Relaxed structures from a DFT study of a C vacancy in a stack of monoclinic HfO2(001) between TaC(001) electrodes

They can include metastable forms and reference structures, such as a clean host or a free molecule. Learned potentials proposed many of the starting structures, and made any amorphous part.

A periodic cell (C64Hf60O120Ta65), relaxed in r2SCAN:
309
Lattice="11.465 0 0 0.1213 11.555 0 0.0955 0.932 28.1631" pbc="T T T"
Ta 11.371 0.474 0.041
C 10.894 2.716 0.037
C 3.859 3.557 0.031
C 10.092 7.159 0.009
Ta 5.179 8.541 0.038
Ta 9.772 9.386 0.016
C 9.175 0.064 0.067
Ta 4.261 1.357 0.074
Ta 8.799 2.347 0.093
Ta 1.61 3.146 0.101
Ta 6.106 3.973 0.098
C 1.239 5.37 0.053
Ta 3.409 5.734 0.058
Ta 7.966 6.66 0.064
Ta 0.878 7.602 0.063
C 4.872 10.715 0.089
Ta 7.114 11.211 0.081
Ta 10.505 4.98 0.208
Ta 5.622 6.27 2.143
C 11.361 0.49 2.223
Ta 2.115 0.958 2.21
C 4.31 1.376 2.223
Ta 6.525 1.796 2.189
C 1.669 3.153 2.245
C 6.094 4.037 2.241
Ta 1.302 5.386 2.219
C 3.469 5.818 2.218
C 7.883 6.72 2.205
C 0.854 7.606 2.22
Ta 3.031 8.001 2.247
C 5.27 8.491 2.202
Ta 7.534 8.958 2.151
C 9.698 9.381 2.211
Ta 0.403 9.82 2.213
C 2.648 10.267 2.198
Ta 4.884 10.678 2.25
C 7.071 11.15 2.24
Ta 9.266 11.595 2.248
C 8.738 2.27 2.254
Ta 10.938 2.707 2.275
Ta 3.848 3.625 2.265
Ta 8.298 4.501 2.263
C 10.52 4.943 2.262
Ta 10.15 7.182 2.27
C 2.096 0.938 4.44
Ta 4.339 1.392 4.442
C 6.528 1.818 4.448
C 3.902 3.6 4.447
Ta 6.122 4.032 4.44
Ta 3.589 5.84 4.435
C 5.677 6.264 4.432
Ta 7.86 6.727 4.439
C 3.06 8.064 4.419
Ta 5.269 8.502 4.446
C 7.472 8.93 4.442
C 0.44 9.826 4.433
C 4.845 10.717 4.441
Ta 7.056 11.139 4.447
Ta 11.36 0.469 4.46
Ta 8.736 2.262 4.469
C 10.941 2.697 4.494
Ta 1.669 3.041 4.452
C 8.312 4.494 4.456
Ta 10.43 4.919 4.465
C 10.083 7.15 4.473
Ta 0.835 7.71 4.455
Ta 9.662 9.357 4.459
Ta 2.656 10.284 4.452
C 9.277 11.603 4.456
Ta 3.821 3.648 6.626
Ta 8.339 4.495 6.643
Ta 3.03 7.942 6.585
Ta 0.362 9.799 6.641
Ta 4.919 10.682 6.629
C 7.068 11.163 6.643
C 11.365 0.487 6.694
Ta 2.132 1.008 6.67
C 4.306 1.383 6.655
Ta 6.493 1.812 6.708
C 8.732 2.271 6.67
C 1.667 3.164 6.694
C 6.088 4.04 6.654
C 10.516 4.945 6.69
Ta 1.263 5.354 6.733
C 3.458 5.81 6.671
Ta 5.651 6.273 6.72
C 7.883 6.71 6.66
Ta 10.101 7.154 6.687
C 0.834 7.591 6.658
C 5.263 8.486 6.663
Ta 7.524 8.965 6.742
C 9.681 9.376 6.659
C 2.644 10.262 6.66
Ta 9.242 11.595 6.663
Ta 10.944 2.736 6.75
Ta 2.633 10.192 8.701
Ta 11.426 0.483 8.834
Ta 4.26 1.305 8.816
Ta 8.719 2.288 8.815
C 3.861 3.591 8.841
Ta 6.053 3.998 8.8
C 8.279 4.488 8.832
Ta 10.513 4.93 8.847
Ta 7.884 6.586 8.825
Ta 0.853 7.624 8.806
C 3.045 8.026 8.816
Ta 5.213 8.541 8.8
Ta 9.748 9.491 8.816
Ta 7.063 11.252 8.805
C 2.149 0.926 8.92
C 6.485 1.842 8.93
Ta 1.696 3.162 8.885
C 1.249 5.376 8.933
Ta 3.444 5.832 8.863
C 0.461 9.833 8.861
C 4.835 10.688 8.892
C 9.299 11.63 8.899
C 5.675 6.243 8.977
C 10.019 7.14 8.995
C 7.505 9.005 8.966
C 10.902 2.705 9.155
O 4.396 1.451 10.938
O 7.819 6.518 10.92
O 0.291 7.69 10.897
O 5.697 8.401 10.95
O 8.402 2.439 10.967
O 3.712 5.672 11.038
O 9.688 9.639 11.01
O 0.932 11.668 10.992
Hf 6.403 1.877 11.124
O 1.728 2.961 11.117
O 6.042 4.001 11.137
Hf 5.786 6.024 11.146
O 7.079 11.376 11.051
Hf 7.549 9.445 11.156
O 10.31 5.051 11.31
O 2.971 8.719 11.284
Hf 10.182 3.011 11.414
Hf 9.801 7.002 11.383
Hf 2.54 1.059 11.63
Hf 10.957 10.847 12.013
Hf 2.688 4.38 12.22
Hf 1.561 7.936 12.312
O 10.279 1.18 12.406
Hf 4.516 9.111 12.419
O 8.441 8.248 12.582
O 3.608 10.925 12.616
O 1.694 6.013 12.782
O 3.253 2.504 13.184
O 5.428 7.218 13.207
O 0.79 9.637 13.178
O 6.403 9.81 13.308
O 1.492 0.651 13.504
O 6.018 1.557 13.529
O 9.223 3.16 13.47
O 11.014 7.309 13.479
O 4.187 4.839 13.642
O 1.056 3.879 13.779
O 8.117 6.078 13.915
O 3.225 8.478 13.909
O 10.151 10.782 13.935
Hf 7.31 7.877 14.192
Hf 9.536 1.263 14.34
Hf 4.921 3.095 14.405
Hf 2.471 10.564 14.368
Hf 0.421 5.726 14.469
Hf 6.264 11.354 14.69
Hf 1.69 2.248 14.759
Hf 4.134 6.649 14.816
Hf 10.835 9.038 14.818
Hf 8.495 4.438 14.854
O 11.179 1.8 15.218
O 6.545 3.995 15.205
O 4.305 11.073 15.162
O 2.083 6.342 15.31
O 8.89 8.618 15.25
O 8.153 11.766 15.482
O 10.455 4.771 15.685
O 3.569 2.481 15.779
O 5.975 7.027 15.79
O 1.289 9.417 15.761
O 6.603 9.613 16.029
O 8.896 2.57 16.063
O 11.274 7.22 16.119
O 2.084 11.881 16.057
O 4.332 5.003 16.233
O 5.789 1.054 16.419
O 3.673 7.874 16.543
O 1.3 3.317 16.581
O 10.486 10.138 16.598
O 8.209 5.46 16.716
Hf 3.833 0.571 17.01
Hf 10.756 2.913 17.013
Hf 1.689 7.538 17.041
Hf 8.479 9.78 16.963
Hf 6.196 5.21 17.096
Hf 7.535 1.599 17.325
Hf 9.933 6.238 17.442
Hf 5.386 8.525 17.394
Hf 0.779 10.825 17.408
Hf 3.03 3.949 17.467
O 11.211 1.083 17.768
O 8.962 8.004 17.823
O 4.461 10.343 17.802
O 6.668 3.39 17.857
O 2.155 5.774 17.912
O 8.559 11.486 18.238
O 3.882 2.215 18.36
O 10.83 4.549 18.368
O 6.263 6.837 18.437
O 1.709 9.155 18.397
O 9.275 2.489 18.645
O 2.476 11.697 18.621
O 0.147 7.108 18.748
O 7.05 9.403 18.654
O 4.757 4.752 18.825
O 6.476 1.248 19.163
O 4.295 8.198 19.218
O 1.957 3.624 19.257
O 8.908 5.933 19.339
O 11.242 10.537 19.254
Hf 10.126 0.764 19.579
Hf 3.365 10.01 19.623
Hf 5.637 3.058 19.69
Hf 1.073 5.44 19.687
Hf 7.935 7.727 19.679
Hf 2.387 1.77 19.985
Hf 9.358 4.097 20.03
Hf 7.098 11.03 20.016
Hf 4.813 6.45 20.123
Hf 0.182 8.737 20.111
O 0.377 1.49 20.381
O 9.646 8.523 20.395
O 5.101 10.709 20.431
O 7.374 3.677 20.545
O 2.822 6.053 20.543
O 4.265 2.082 20.934
O 8.97 11.283 20.883
O 11.232 4.381 20.986
O 6.699 6.674 21.084
O 2.089 9.02 21.055
O 9.585 2.201 21.243
O 2.796 11.484 21.196
O 7.348 9.183 21.279
O 0.57 6.83 21.386
O 5.167 4.482 21.539
O 2.011 2.797 21.835
O 4.409 7.604 21.832
O 6.73 12.19 21.865
O 9.033 4.946 21.974
O 11.257 9.735 21.981
Hf 4.715 11.809 22.195
Hf 11.464 2.482 22.255
Hf 2.463 7.182 22.324
Hf 9.204 9.499 22.273
Hf 7.08 4.754 22.381
Hf 8.304 1.443 22.63
Hf 3.67 3.478 22.622
Hf 10.797 5.72 22.717
Hf 1.552 10.535 22.674
O 9.651 7.477 22.802
Hf 6.148 8.155 22.769
O 0.603 12.292 23.092
O 3.138 5.428 23.151
O 5.299 10.091 23.179
O 4.537 1.869 23.517
O 7.249 3.047 23.49
O 9.162 11.299 23.459
O 0.224 4.043 23.572
O 6.936 6.349 23.714
O 2.426 8.84 23.725
O 3.237 11.422 23.697
O 9.94 2.157 23.854
O 7.845 9.003 23.884
O 1.041 6.665 24.055
O 4.958 7.92 24.418
O 2.768 3.329 24.53
O 9.818 5.396 24.614
Hf 8.801 7.131 24.646
O 0.59 10.347 24.596
Hf 4.064 9.776 24.8
Hf 10.701 11.818 24.817
Hf 2.263 5.24 25.034
Hf 3.249 1.457 25.18
Hf 0.69 8.444 25.157
O 10.307 8.163 25.3
Hf 10.625 3.555 25.419
Hf 6.775 2.725 25.927
Hf 5.677 6.689 25.885
Hf 7.615 10.157 25.889
O 7.241 12.17 25.935
O 11.385 1.668 25.987
O 6.193 4.768 25.993
O 3.595 6.343 26.013
O 4.761 2.153 26.122
O 8.765 3.166 26.123
O 0.911 4.386 26.145
O 7.559 7.745 26.108
O 5.578 9.794 26.081
O 9.626 10.644 26.054
O 3.121 11.176 26.085
C 2.212 1.87 28.017
C 6.645 2.745 28.127
C 5.731 7.146 28.064
C 3.168 8.971 28.101
C 7.595 9.907 28.076
C 0.552 10.772 28.085
C 8.416 5.438 28.158
Ta 2.722 11.212 28.158
